Relaxed crystal structures

TiSiS (P4/nmm), relaxed in PBEsol:
{"group": "P4/nmm", "origin": 2, "cell": {"a": 3.387, "c": 7.55}, "sites": [["Si", "2a", 0.75, 0.25, 0], ["Ti", "2c", 0.25, 0.25, 0.2713], ["S", "2c", 0.25, 0.25, 0.6191]]}

Ti2Si3S (Cmcm), relaxed in r2SCAN:
{"group": "Cmcm", "cell": {"a": 3.475, "b": 28.747, "c": 3.501}, "sites": [["Ti", "4c", 0, 0.4511, 0.25], ["Ti", "4c", 0, 0.1896, 0.25], ["Si", "4c", 0, 0.0277, 0.25], ["Si", "4c", 0, 0.8811, 0.25], ["Si", "4c", 0, 0.6186, 0.25], ["S", "4c", 0, 0.282, 0.25]]}

Ti2Si3Se (Cmcm), relaxed in r2SCAN:
{"group": "Cmcm", "cell": {"a": 3.51, "b": 29.573, "c": 3.529}, "sites": [["Ti", "4c", 0, 0.453, 0.25], ["Ti", "4c", 0, 0.1825, 0.25], ["Si", "4c", 0, 0.0269, 0.25], ["Si", "4c", 0, 0.8852, 0.25], ["Si", "4c", 0, 0.6146, 0.25], ["Se", "4c", 0, 0.285, 0.25]]}

Ti4Si6SeS (Amm2), relaxed in r2SCAN:
{"group": "Amm2", "cell": {"a": 3.516, "b": 3.494, "c": 29.106}, "sites": [["Ti", "2a", 0, 0, 0.452], ["Ti", "2b", 0.5, 0, 0.5479], ["Ti", "2a", 0, 0, 0.1862], ["Ti", "2b", 0.5, 0, 0.8138], ["Si", "2a", 0, 0, 0.0273], ["Si", "2b", 0.5, 0, 0.9726], ["Si", "2a", 0, 0, 0.883], ["Si", "2b", 0.5, 0, 0.1169], ["Si", "2a", 0, 0, 0.6167], ["Si", "2b", 0.5, 0, 0.3832], ["Se", "2a", 0, 0, 0.2818], ["S", "2b", 0.5, 0, 0.7153]]}

Ti3Si4Se (I-4m2), relaxed in r2SCAN:
{"group": "I-4m2", "cell": {"a": 3.526, "c": 39.008}, "sites": [["Ti", "4f", 0, 0.5, 0.0259], ["Ti", "4e", 0, 0, 0.4033], ["Ti", "4e", 0, 0, 0.1995], ["Si", "4f", 0, 0.5, 0.9599], ["Si", "4e", 0, 0, 0.0801], ["Si", "4f", 0, 0.5, 0.1477], ["Si", "4f", 0, 0.5, 0.852], ["Se", "4e", 0, 0, 0.2762]]}

Ti3Ge2Si2Se (I-4m2), relaxed in r2SCAN:
{"group": "I-4m2", "cell": {"a": 3.594, "c": 39.137}, "sites": [["Ti", "4f", 0, 0.5, 0.026], ["Ti", "4e", 0, 0, 0.4041], ["Ti", "4e", 0, 0, 0.2019], ["Si", "4f", 0, 0.5, 0.9605], ["Si", "4e", 0, 0, 0.0788], ["Ge", "4f", 0, 0.5, 0.1488], ["Ge", "4f", 0, 0.5, 0.8507], ["Se", "4e", 0, 0, 0.2747]]}

Ti6Si8TeS (Imm2), relaxed in r2SCAN:
{"group": "Imm2", "cell": {"a": 3.517, "b": 3.515, "c": 40.471}, "sites": [["Ti", "2b", 0, 0.5, 0.0255], ["Ti", "2b", 0, 0.5, 0.4758], ["Ti", "2a", 0, 0, 0.4073], ["Ti", "2a", 0, 0, 0.5942], ["Ti", "2a", 0, 0, 0.1934], ["Ti", "2a", 0, 0, 0.8089], ["Si", "2b", 0, 0.5, 0.9618], ["Si", "2b", 0, 0.5, 0.5394], ["Si", "2a", 0, 0, 0.0781], ["Si", "2a", 0, 0, 0.9231], ["Si", "2b", 0, 0.5, 0.1434], ["Si", "2b", 0, 0.5, 0.3578], ["Si", "2b", 0, 0.5, 0.8576], ["Si", "2b", 0, 0.5, 0.6436], ["Te", "2a", 0, 0, 0.2766], ["S", "2a", 0, 0, 0.7139]]}

Ti6Si8SbSe (Imm2), relaxed in r2SCAN:
{"group": "Imm2", "cell": {"a": 3.544, "b": 3.545, "c": 39.43}, "sites": [["Ti", "2b", 0, 0.5, 0.0253], ["Ti", "2b", 0, 0.5, 0.4742], ["Ti", "2a", 0, 0, 0.4047], ["Ti", "2a", 0, 0, 0.5951], ["Ti", "2a", 0, 0, 0.1963], ["Ti", "2a", 0, 0, 0.8036], ["Si", "2b", 0, 0.5, 0.96], ["Si", "2b", 0, 0.5, 0.5394], ["Si", "2a", 0, 0, 0.0789], ["Si", "2a", 0, 0, 0.9203], ["Si", "2b", 0, 0.5, 0.1457], ["Si", "2b", 0, 0.5, 0.3534], ["Si", "2b", 0, 0.5, 0.8532], ["Si", "2b", 0, 0.5, 0.6459], ["Sb", "2a", 0, 0, 0.2742], ["Se", "2a", 0, 0, 0.7212]]}

Ti9Si12Se2S (F222), relaxed in r2SCAN:
{"group": "F222", "cell": {"a": 4.978, "b": 14.929, "c": 38.69}, "sites": [["Ti", "16k", 0.2499, 0.0834, 0.0261], ["Ti", "8h", 0.25, 0.25, 0.5261], ["Ti", "8g", 0, 0, 0.4025], ["Ti", "16k", 0, 0.3334, 0.4024], ["Ti", "8g", 0, 0, 0.202], ["Ti", "16k", 0.0002, 0.3365, 0.2012], ["Si", "16k", 0.2502, 0.0834, 0.9596], ["Si", "8h", 0.25, 0.25, 0.4596], ["Si", "8g", 0, 0, 0.0808], ["Si", "16k", 0, 0.3333, 0.0809], ["Si", "16k", 0.2497, 0.083, 0.149], ["Si", "8h", 0.25, 0.25, 0.6491], ["Si", "16k", 0.2498, 0.083, 0.8507], ["Si", "8h", 0.25, 0.25, 0.3505], ["S", "8g", 0, 0, 0.276], ["Se", "16k", -0.0001, 0.334, 0.2749]]}

Ti9Si12Se2S (Imm2), relaxed in r2SCAN:
{"group": "Imm2", "cell": {"a": 10.558, "b": 3.519, "c": 38.692}, "sites": [["Ti", "2a", 0, 0, 0.4025], ["Ti", "4c", 0.3332, 0, 0.4021], ["Ti", "2a", 0, 0, 0.5972], ["Ti", "4c", 0.3333, 0, 0.5976], ["Ti", "2a", 0, 0, 0.2014], ["Ti", "4c", 0.339, 0, 0.2014], ["Ti", "2a", 0, 0, 0.7983], ["Ti", "4c", 0.339, 0, 0.7983], ["Ti", "2b", 0, 0.5, 0.0259], ["Ti", "4c", 0.1668, 0, 0.5259], ["Ti", "2b", 0, 0.5, 0.4738], ["Ti", "4c", 0.1665, 0, 0.9738], ["Si", "2a", 0, 0, 0.0808], ["Si", "4c", 0.3332, 0, 0.0807], ["Si", "2a", 0, 0, 0.9189], ["Si", "4c", 0.3332, 0, 0.9191], ["Si", "2b", 0, 0.5, 0.9594], ["Si", "4c", 0.1667, 0, 0.4595], ["Si", "2b", 0, 0.5, 0.5403], ["Si", "4c", 0.1665, 0, 0.0403], ["Si", "2b", 0, 0.5, 0.1491], ["Si", "4c", 0.1661, 0, 0.6488], ["Si", "2b", 0, 0.5, 0.3513], ["Si", "4c", 0.1672, 0, 0.8506], ["Si", "2b", 0, 0.5, 0.8504], ["Si", "4c", 0.1661, 0, 0.3505], ["Si", "2b", 0, 0.5, 0.6487], ["Si", "4c", 0.1672, 0, 0.1495], ["S", "2a", 0, 0, 0.276], ["Se", "4c", 0.333, 0, 0.2746], ["S", "2a", 0, 0, 0.7237], ["Se", "4c", 0.3329, 0, 0.7251]]}

Ti9Si12Se2S (I-4m2), relaxed in r2SCAN:
{"group": "I-4m2", "cell": {"a": 3.517, "c": 116.327}, "sites": [["Ti", "4f", 0, 0.5, 0.0087], ["Ti", "4e", 0, 0, 0.4675], ["Ti", "4e", 0, 0, 0.067], ["Ti", "4e", 0, 0, 0.7352], ["Ti", "4e", 0, 0, 0.601], ["Ti", "4e", 0, 0, 0.2005], ["Ti", "4e", 0, 0, 0.1355], ["Ti", "4f", 0, 0.5, 0.6766], ["Ti", "4f", 0, 0.5, 0.1593], ["Si", "4f", 0, 0.5, 0.9866], ["Si", "4f", 0, 0.5, 0.0496], ["Si", "4f", 0, 0.5, 0.9503], ["Si", "4e", 0, 0, 0.0269], ["Si", "4e", 0, 0, 0.6949], ["Si", "4e", 0, 0, 0.6411], ["Si", "4f", 0, 0.5, 0.6545], ["Si", "4f", 0, 0.5, 0.1814], ["Si", "4f", 0, 0.5, 0.7176], ["Si", "4f", 0, 0.5, 0.1184], ["Si", "4f", 0, 0.5, 0.6183], ["Si", "4f", 0, 0.5, 0.2177], ["Se", "4e", 0, 0, 0.4248], ["Se", "4e", 0, 0, 0.0928], ["S", "4e", 0, 0, 0.2421]]}

Ti9Si12Se2S (Pmmn), relaxed in r2SCAN:
{"group": "Pmmn", "origin": 2, "cell": {"a": 10.511, "b": 3.535, "c": 19.336}, "sites": [["Ti", "2a", 0.25, 0.25, 0.0519], ["Ti", "4f", 0.5834, 0.25, 0.0521], ["Ti", "2b", 0.25, 0.75, 0.1942], ["Ti", "4f", 0.4168, 0.25, 0.805], ["Ti", "2b", 0.25, 0.75, 0.5974], ["Ti", "4f", 0.411, 0.25, 0.4026], ["Si", "2a", 0.25, 0.25, 0.9187], ["Si", "4f", 0.5833, 0.25, 0.919], ["Si", "2b", 0.25, 0.75, 0.838], ["Si", "4f", 0.4168, 0.25, 0.1616], ["Si", "2a", 0.25, 0.25, 0.2968], ["Si", "4f", 0.5827, 0.25, 0.2982], ["Si", "2a", 0.25, 0.25, 0.7013], ["Si", "4f", 0.5839, 0.25, 0.7017], ["S", "2b", 0.25, 0.75, 0.4471], ["Se", "4f", 0.4169, 0.25, 0.5498]]}
